Relaxed crystal structures

(NO2)ClO4 (C2/c), relaxed in r2SCAN+D4:
{"group": "C2/c", "cell": {"a": 8.981, "b": 6.988, "c": 7.177, "beta": 113.4}, "sites": [["N", "4e", 0, 0.1648, 0.25], ["Cl", "4e", 0, 0.6793, 0.25], ["O", "8f", 0.0513, 0.1971, 0.6233], ["O", "8f", 0.1335, 0.4391, 0.8758], ["O", "8f", 0.1343, 0.1646, 0.2976]]}

NO3Cl (P212121), relaxed in r2SCAN+D4:
{"group": "P2_12_12_1", "cell": {"a": 11.791, "b": 5.951, "c": 4.506}, "sites": [["Cl", "4a", 0.473, 0.2512, 0.9758], ["N", "4a", 0.2507, 0.2359, 0.9089], ["O", "4a", 0.361, 0.1797, 0.7671], ["O", "4a", 0.2519, 0.3316, 0.1394], ["O", "4a", 0.1753, 0.17, 0.7532]]}

NO3Cl (P21), relaxed in r2SCAN+D4:
{"group": "P2_1", "cell": {"a": 6.59, "b": 4.547, "c": 6.037, "beta": 87.33}, "sites": [["Cl", "2a", 0.3399, 0.87, 0.2147], ["N", "2a", -0.0608, -0.0483, 0.2527], ["O", "2a", 0.1078, 0.754, 0.1592], ["O", "2a", -0.0122, 0.1694, 0.3434], ["O", "2a", 0.7805, 0.8435, 0.2135]]}

AsOCl3 (Pnma), relaxed in r2SCAN+D4:
{"group": "Pnma", "cell": {"a": 9.216, "b": 9.342, "c": 5.923}, "sites": [["As", "4c", 0.8098, 0.25, 0.854], ["O", "4c", 0.6521, 0.25, 0.9711], ["Cl", "4c", 0.9843, 0.25, 0.0887], ["Cl", "8d", 0.8482, 0.0688, 0.6459]]}

AsOCl3 (P21/m), relaxed in r2SCAN+D4:
{"group": "P2_1/m", "cell": {"a": 5.058, "b": 9.567, "c": 5.814, "beta": 73.64}, "sites": [["As", "2e", 0.9376, 0.25, 0.6973], ["O", "2e", 0.2122, 0.25, 0.4751], ["Cl", "2e", 0.0081, 0.25, 0.0416], ["Cl", "4f", 0.6807, 0.0731, 0.706]]}

(CNCl)(CCl4) (P3m1), relaxed in r2SCAN+D4:
{"group": "P3m1", "cell": {"a": 6.633, "c": 5.696}, "sites": [["Cl", "1c", "2/3", "1/3", 0], ["C", "1c", "2/3", "1/3", 0.2836], ["N", "1c", "2/3", "1/3", 0.4868], ["C", "1a", 0, 0, 0.581], ["Cl", "1a", 0, 0, 0.2697], ["Cl", "3d", 0.1454, 0.8546, 0.6845]]}

(CNCl)(CO2)2 (P3m1), relaxed in r2SCAN+D4:
{"group": "P3m1", "cell": {"a": 5.553, "c": 5.565}, "sites": [["Cl", "1c", "2/3", "1/3", 0], ["C", "1c", "2/3", "1/3", 0.2898], ["N", "1c", "2/3", "1/3", 0.4977], ["C", "1a", 0, 0, 0.5225], ["O", "1a", 0, 0, 0.3139], ["O", "1a", 0, 0, 0.7312], ["C", "1b", "1/3", "2/3", 0.9012], ["O", "1b", "1/3", "2/3", 0.6926], ["O", "1b", "1/3", "2/3", 0.11]]}

CO2 (P-3m1), relaxed in r2SCAN+D4:
{"group": "P-3m1", "cell": {"a": 5.167, "c": 5.44}, "sites": [["C", "2d", "1/3", "2/3", 0.1752], ["O", "2d", "1/3", "2/3", 0.9611], ["O", "2d", "1/3", "2/3", 0.3879]]}

(CNCl)(CCl4) (P21/m), relaxed in r2SCAN+D4:
{"group": "P2_1/m", "cell": {"a": 8.864, "b": 7.479, "c": 5.726, "beta": 90.33}, "sites": [["Cl", "2e", 0.5245, 0.25, 0.6474], ["C", "2e", 0.5342, 0.25, 0.9292], ["N", "2e", 0.542, 0.25, 0.1312], ["C", "2e", 0.0972, 0.25, 0.1819], ["Cl", "2e", 0.1471, 0.25, 0.8834], ["Cl", "2e", 0.898, 0.25, 0.205], ["Cl", "4f", 0.1719, 0.057, 0.3203]]}

CCl4 (Cmcm), relaxed in r2SCAN+D4:
{"group": "Cmcm", "cell": {"a": 7.784, "b": 8.403, "c": 7.74}, "sites": [["C", "4c", 0, 0.1614, 0.25], ["Cl", "8f", 0, 0.2838, 0.063], ["Cl", "8g", 0.1854, 0.0397, 0.25]]}

(CNCl)(CCl4) (P21/m), relaxed in r2SCAN+D4:
{"group": "P2_1/m", "cell": {"a": 11.843, "b": 6.605, "c": 5.683, "beta": 65.52}, "sites": [["Cl", "2e", 0.1242, 0.75, 0.3372], ["C", "2e", 0.1282, 0.75, 0.6179], ["N", "2e", 0.1296, 0.75, 0.8204], ["C", "2e", 0.314, 0.25, 0.9924], ["Cl", "2e", 0.3005, 0.25, 0.316], ["Cl", "2e", 0.1638, 0.25, 0.9972], ["Cl", "4f", 0.396, 0.0316, 0.8294]]}

(CNCl)(CCl4) (P21/m), relaxed in r2SCAN:
{"group": "P2_1/m", "cell": {"a": 12.193, "b": 6.838, "c": 5.733, "beta": 65.91}, "sites": [["Cl", "2e", 0.1244, 0.75, 0.3437], ["C", "2e", 0.125, 0.75, 0.6252], ["N", "2e", 0.1242, 0.75, 0.8279], ["C", "2e", 0.3138, 0.25, 0.9919], ["Cl", "2e", 0.3031, 0.25, 0.3104], ["Cl", "2e", 0.1675, 0.25, 0.9984], ["Cl", "4f", 0.3925, 0.0387, 0.8301]]}
